Relaxed structures from a DFT study of amorphous Mo36Si18N46

They can include metastable forms and reference structures, such as a clean host or a free molecule. Learned potentials proposed many of the starting structures, and made any amorphous part.

A host's cell (Mo40N52Si20), relaxed in r2SCAN with forces of up to 0.23 eV/Å left:
112
Lattice="11.0876 -0.2225 -0.0618 -0.2191 10.5931 -0.0391 -0.0623 -0.0384 10.9457" pbc="T T T"
N 6.473 9.628 0.077
N 1.003 9.601 0.211
N 7.906 1.727 0.263
Mo 6.093 7.701 0.433
Mo 10.026 8.549 0.422
Mo 10.425 4.665 0.63
N 3.663 4.791 0.639
Si 2.558 8.85 0.575
Mo 2.077 3.27 0.804
N 2.388 7.146 0.952
N 9.613 10.39 1.139
Mo 4.763 3.065 1.17
N 9.838 6.588 1.192
N 4.994 1.024 1.32
Mo 7.833 6.173 1.282
Mo -0.01 1.697 1.841
Si 8.085 2.521 1.811
N 0.405 3.711 1.898
N 8.505 4.243 1.967
Mo 4.158 6.016 2.073
N 2.911 9.684 2.1
N 5.162 7.997 2.302
Mo 3.131 1.338 2.37
Si 1.475 7.233 2.512
Mo 0.785 9.779 2.499
N 9.427 1.976 2.827
Mo 9.555 7.925 2.845
Si 6.726 7.575 3.001
Mo 6.07 1.799 3.055
Mo 6.619 4.475 3.233
Mo 9.734 5.404 3.162
Si 3.866 8.712 3.195
Mo 9.26 -0.035 3.347
N 0.689 5.904 3.328
N 7.846 8.906 3.378
N 2.937 7.241 3.561
Mo 1.169 3.863 3.73
N 4.838 5.359 3.756
Mo 4.122 3.505 3.882
N 2.521 2.316 4.214
N 7.398 2.858 4.294
N 1.584 9.651 4.318
Mo 1.035 1.001 4.458
Si 9.221 2.681 4.49
Si 4.732 0.601 4.628
N 4.386 9.448 4.648
N 6.52 7.182 4.708
N 9.841 6.969 4.821
Si 7.253 0.608 4.98
N 10.989 2.59 4.984
N 9.322 4.396 5.005
Mo -0.049 8.924 5.117
Si 2.663 6.614 5.201
N 8.9 1.085 5.264
Mo 0.053 5.643 5.355
Mo 8.255 8.434 5.384
N 2.082 4.995 5.487
Mo 8.033 5.843 5.476
Mo 5.507 5.566 5.626
Mo 6.032 2.685 5.814
Si 10.21 0.2 5.927
N 1.3 7.433 5.928
Mo 2.69 9.816 5.949
N 6.892 9.849 6.027
Mo 3.292 1.89 6.095
N 4.037 6.969 6.147
Mo 5.612 8.231 6.319
N 6.907 4.423 6.633
Si 10.848 2.835 6.742
N 9.598 9.282 6.686
N 7.479 7.45 7.022
Mo 1.266 0.583 7.339
Mo 6.138 0.46 7.412
N 1.342 2.668 7.387
N 4.429 9.639 7.401
N 10.734 4.52 7.452
N 4.067 2.893 7.637
Mo 8.535 3.761 7.629
Si 1.442 7.67 7.627
Mo 2.571 4.393 7.688
N 2.012 9.267 7.863
Mo 5.471 4.254 8.114
Mo 4.516 6.534 8.16
N -0.164 7.601 8.24
N 2.46 6.466 8.31
Si 10.006 8.829 8.312
Mo 9.444 1.099 8.368
Si 10.386 5.815 8.584
N 7.638 0.489 8.695
Si 7.676 7.207 8.703
N 8.661 5.704 8.807
Si 3.387 9.96 8.786
N 10.802 10.3 8.823
N 2.562 0.795 9.211
Si 3.808 2.163 9.291
Mo 0.638 3.647 9.309
N 5.071 0.82 9.373
Mo 6.914 2.311 9.398
N 6.11 6.967 9.433
N 8.728 8.442 9.402
N 2.59 3.447 9.665
N 5.146 3.188 10.039
N 0.228 5.571 10.002
Si 1.099 0.379 10.149
Si 8.142 4.564 10.12
Mo 2.358 5.431 10.124
Mo 9.544 2.334 10.297
N 3.711 9.317 10.399
Mo 5.435 5.15 10.593
Mo 8.203 10.249 10.6
N 0.585 1.906 10.789
Si 5.187 -0.074 10.897

A host's cell (Mo40N52Si20), relaxed in r2SCAN with forces of up to 0.18 eV/Å left:
112
Lattice="10.7967 0.0838 -0.0109 0.0836 11.0719 -0.052 -0.0108 -0.0538 10.8262" pbc="T T T"
Si 8.608 5.46 -0.019
N 4.955 9.105 0.138
N 6.351 2.861 0.215
Si 4.738 2.015 0.324
N 8.932 3.784 0.4
Mo 7.015 8.365 0.362
Si 9.503 10.775 0.359
N 1.174 7.359 0.647
N 8.569 1.204 0.662
Mo 3.306 7.781 0.659
Mo 3.818 10.799 0.682
Mo 1.797 2.822 0.852
N 3.788 3.313 1.14
N 8.497 9.614 1.136
N 1.164 4.738 1.175
N 7.961 6.559 1.178
Mo 5.653 6.291 1.276
N 10.845 10.658 1.394
Si 9.3 2.557 1.493
N 2.48 1.11 1.828
N 3.575 6.054 1.759
Mo 6.97 10.91 1.822
Si 6.55 3.126 1.982
Mo 5.288 8.964 2.133
N 0.038 2.182 2.201
Mo 0.544 8.645 2.233
Si 0.936 0.563 2.395
N 5.839 4.563 2.534
N 6.072 1.566 2.58
Mo 1.537 6.235 2.563
N 8.165 2.982 2.697
Si 2.836 9.229 2.724
Si 8.631 6.859 2.827
N 10.377 7.01 2.901
Mo 4.294 0.548 3.051
Mo 3.824 4.314 3.064
Mo 9.397 10.146 3.071
Mo 0.886 3.926 3.159
Mo 4.123 6.954 3.597
N 8.3 8.372 3.663
N 6.086 10.12 3.755
N 8.006 5.695 3.899
Mo 7.551 1.196 4.04
N 4.184 2.448 3.984
Si 8.382 4.088 4.022
Mo 10.223 1.613 4.39
N 2.356 5.391 4.383
Mo 1.357 10.423 4.494
Mo 6.017 5.372 4.641
Mo 10.316 8.308 4.647
N 9.987 3.877 4.658
Si 6.966 8.874 4.661
Mo 4.178 9.534 4.732
N 5.702 7.634 4.822
Mo 2.412 3.154 4.857
N 7.114 3.292 4.967
Si 5.368 3.003 5.149
Mo 1.914 7.584 5.097
N 1.767 1.294 5.15
Mo 9.101 10.657 5.909
N 7.46 0.912 6.023
N 10.661 6.512 5.993
Si 10.499 4.806 6.117
N 2.559 9.254 6.095
Mo 8.783 2.363 6.248
Mo 3.458 0.858 6.345
Si 2.661 5.071 6.317
N 7.361 9.327 6.262
N 4.827 10.396 6.428
Mo 4.926 6.867 6.581
N 9.904 8.969 6.558
Mo 0.525 1.083 6.712
N 5.052 2.216 6.689
N 1.224 4.09 6.651
N 6.458 5.428 6.691
N 2.702 6.71 6.861
Mo 0.871 9.662 7.027
N 9.2 4.364 7.231
Mo 4.747 4.259 7.253
Si 10.036 7.447 7.33
Mo 5.94 0.471 7.379
Si 7.057 8.178 7.496
Si 7.889 5.446 7.704
N 8.418 7.064 7.688
N 2.228 1.668 7.79
Mo 3.677 9.721 7.98
N 9.76 1.819 8.059
Si 8.952 0.238 8.363
Si 2.079 6.942 8.448
N 0.566 7.791 8.385
N 4.783 5.947 8.469
Mo 2.086 3.432 8.76
N 7.389 0.756 9.068
Mo 3.676 1.146 9.125
N 4.076 3.419 9.112
Mo 0.803 0.962 9.209
Mo 9.658 3.569 9.24
N 6.796 8.776 9.161
N 3.018 8.136 9.292
N 7.672 4.957 9.37
N 1.965 5.517 9.437
Mo 5.023 7.578 9.403
Mo 1.212 9.443 9.584
N 10.06 10.609 9.584
Mo 5.908 10.517 9.709
N 2.556 10.833 9.729
Mo 5.689 4.465 9.751
N 10.052 5.652 9.981
N 0.52 2.883 10.087
Si 7.78 2.09 10.191
Si 0.751 5.797 10.688
Mo 3.583 4.936 10.77

A host's cell (Mo40N52Si20), relaxed in r2SCAN with forces of up to 0.29 eV/Å left:
112
Lattice="10.8437 0.2919 -0.1718 0.2945 10.3799 0.0451 -0.1707 0.05 11.4752" pbc="T T T"
Si 8.146 2.465 0.044
N 5.208 6.727 -0.013
Mo 10.125 0.61 0.105
N 1.508 0.71 0.549
Mo 1.993 4.463 0.485
Mo 7.779 10.193 0.703
Mo 3.292 1.785 0.757
N 7.998 5.591 0.895
Mo 4.656 8.482 0.908
Si 8.551 7.186 1.226
N 0.896 7.472 1.494
N 7.212 8.285 1.48
N 4.4 0.156 1.619
N 5.658 4.09 1.586
Mo 5.906 1.758 1.727
Mo 0.689 2.201 1.718
Mo 4.294 5.862 1.685
N 0.657 4.34 1.838
Si 2.433 8.186 2.022
N 10.375 0.852 2.072
Si 7.231 4.723 2.108
Mo 8.743 1.972 2.276
Mo 3.913 3.35 2.528
Mo 10.703 9.285 2.461
N 9.538 7.508 2.629
N 7.35 0.418 2.668
N 2.37 1.552 2.833
Si 6.278 7.551 2.75
N 8.345 3.787 3.137
Mo 0.48 6.286 3.141
Si 3.703 0.43 3.161
N 6.842 5.961 3.318
Mo 10.5 4.202 3.447
N 4.838 1.624 3.772
N 3.973 5.528 3.845
Mo 4.057 7.643 3.924
Mo 6.982 2.06 4.15
Si 7.539 9.717 4.088
N 6.22 8.523 4.208
Si 1.501 2.216 4.274
N 10.684 9.895 4.344
N 3.774 9.667 4.446
N 1.148 5.205 4.733
Mo 8.37 5.37 4.709
Mo 9.663 8.24 4.674
Mo 1.779 9.03 4.724
N 2.907 3.214 4.761
Si 2.845 4.93 5.025
Mo 5.708 5.452 5.14
N 5.793 3.436 5.195
N 1.335 0.801 5.308
Si 4.38 2.454 5.256
N 8.718 1.866 5.369
Si 9.815 3.233 5.593
N 2.652 7.459 5.711
Mo 7.343 7.635 5.933
Mo 5.365 9.631 5.885
Mo 10.407 0.406 6.031
N 9.319 6.421 6.057
Mo 0.659 6.691 6.052
Mo 7.619 0.29 6.18
Mo 7.429 3.245 6.443
N 3.8 5.198 6.485
N 4.083 1.559 6.691
Mo 4.547 7.277 6.802
N 6.185 6.231 6.9
Mo 2.322 0.348 7.023
N 10.701 2.724 6.959
Si 9.58 8.532 7.293
N 3.992 9.256 7.437
Mo 2.064 8.229 7.5
Mo 8.028 5.669 7.574
N 6.519 10.011 7.629
N 9.45 10.195 7.821
Mo 5.708 1.525 7.931
N 1.426 4.993 7.944
Si 1.081 3.24 8.044
N 8.141 7.802 7.961
N 7.719 2.208 8.107
Si 3.237 4.7 8.069
N 0.185 7.419 8.078
Mo 3.243 2.224 8.715
Mo 9.455 3.394 8.706
Si 6.962 8.746 8.761
N 9.605 5.471 8.949
N 5.525 7.756 8.908
N 1.915 0.514 8.999
Si 0.322 5.898 8.97
Mo 0.323 10.101 9.139
Si 4.219 8.831 9.153
N 5.089 2.8 9.377
Mo 8.107 0.838 9.546
Mo 6.945 3.519 9.463
N 4.051 5.429 9.486
N 2.716 8.077 9.473
N 10.018 1.679 9.571
N 7.079 5.623 9.599
Si 5.518 6.297 9.871
N 7.303 9.608 10.187
Mo 1.028 1.899 10.307
Mo 5.589 0.874 10.608
N 8.727 3.847 10.617
N 0.97 6.127 10.557
N 4.433 9.761 10.558
N 2.636 3.178 10.682
Si 8.539 5.6 10.684
N 0.294 8.993 10.771
Mo 2.309 9.798 10.816
Mo 3.019 6.648 10.986
Mo 4.607 3.665 11.196
N 9.266 7.164 11.204
Si 0.049 7.378 11.374

A host's cell (Mo40N52Si20), relaxed in r2SCAN with forces of up to 0.18 eV/Å left:
112
Lattice="11.0322 0.0897 0.2512 0.0888 10.8645 -0.1781 0.2515 -0.1773 10.9259" pbc="T T T"
Mo 0.781 0.924 0.409
N 8.262 9.854 0.53
Si 8.178 6.237 0.648
Mo 10.328 9.491 0.689
Mo 6.334 9.138 0.838
Mo 3.385 2.494 0.883
N 9.829 6.795 0.946
Mo 3.431 10.465 1.121
Mo 5.886 1.593 1.161
N 5.329 3.667 1.233
N 0.475 4.6 1.393
Mo 9.896 2.955 1.491
Mo 3.421 7.305 1.483
N 5.457 7.535 1.637
N 8.198 1.65 1.814
N 1.342 7.155 2.002
N 7.495 5.608 2.08
N 3.232 5.36 2.188
Si 10.953 6.278 2.171
Mo 7.192 3.576 2.266
Mo 5.279 5.722 2.347
Si 1.94 4.201 2.396
Mo 1.327 9.213 2.393
N 4.134 1.188 2.476
Mo 8.447 10.475 2.517
N 10.971 1.622 2.618
N 3.362 9.081 2.565
N 10.203 9.415 2.687
Mo 1.958 1.721 2.894
N 6.75 9.565 2.878
N 9.05 3.614 3.322
Mo 5.434 0.241 3.638
N 1.532 10.715 3.708
N 10.309 6.223 3.785
Mo 2.265 6.381 3.834
Mo 8.02 1.775 3.924
N 4.188 6.884 3.918
N 6.144 4.775 4.057
Mo 8.377 5.47 4.132
Mo 10.425 0.307 4.244
Mo 10.655 2.952 4.306
N 1.192 8.062 4.255
Mo 4.337 8.955 4.345
N 8.016 7.441 4.416
Mo 10.199 8.235 4.57
Mo 5.991 6.871 4.825
N 9.081 9.933 4.825
Mo 7.128 9.23 4.877
Si 2.22 3.187 4.968
N 6.775 0.615 5.09
N 3.278 4.55 5.115
N 3.937 0.044 5.303
Si 5.018 4.276 5.286
N 0.664 3.861 5.428
Mo 1.794 0.442 5.689
Mo 10.693 5.687 5.777
N 5.236 2.767 5.909
N 8.066 2.667 6.085
N 5.456 8.563 6.074
Si 9.615 1.658 6.246
Mo 1.485 7.653 6.202
Si 6.579 1.827 6.308
Si 8.461 4.376 6.367
N 5.058 5.639 6.435
Mo 8.309 7.154 6.354
N 2.299 2.24 6.52
Si 3.196 5.721 6.481
N 1.526 9.686 6.632
Mo 9.509 9.495 6.84
Mo 3.488 9.612 6.754
Mo 4.103 1.307 6.979
Mo 0.359 2.753 7.218
N 8.985 0.61 7.487
N 9.805 4.294 7.584
N 7.552 5.329 7.623
Si 10.448 7.339 7.644
N 6.123 1.052 7.727
Si 5.992 8.642 7.706
N 7.669 9.008 7.747
Si 5.896 5.702 7.979
N 3.019 5.136 8.117
N 2.454 7.922 8.142
N 4.836 9.791 8.341
Mo 0.666 9.171 8.446
Si 10.426 0.633 8.638
Mo 2.159 1.333 8.575
N 3.985 2.436 8.638
N 5.65 7.255 8.595
Si 8.873 5.171 8.79
Mo 7.701 0.146 8.907
Si 2.434 6.456 9.072
N 9.604 6.711 9.076
Si 3.828 4.033 9.191
Mo 5.095 0.796 9.443
N 5.438 4.724 9.41
Mo 8.741 8.823 9.648
N 1.009 5.849 9.837
Mo 4.076 8.758 9.894
Si 10.929 2.525 10.014
N 7.006 1.552 10.181
Si 10.807 7.123 10.309
N 8.331 4.724 10.364
N 3.478 6.834 10.387
N 2.854 1.115 10.52
Mo 6.727 3.462 10.553
N 2.86 3.879 10.6
Si 1.221 4.326 10.634
Mo 5.519 6.728 10.677
Si 1.861 9.287 10.732
N 7.591 7.396 10.826
N 5.439 10.244 10.855
Mo 9.248 0.618 11.005
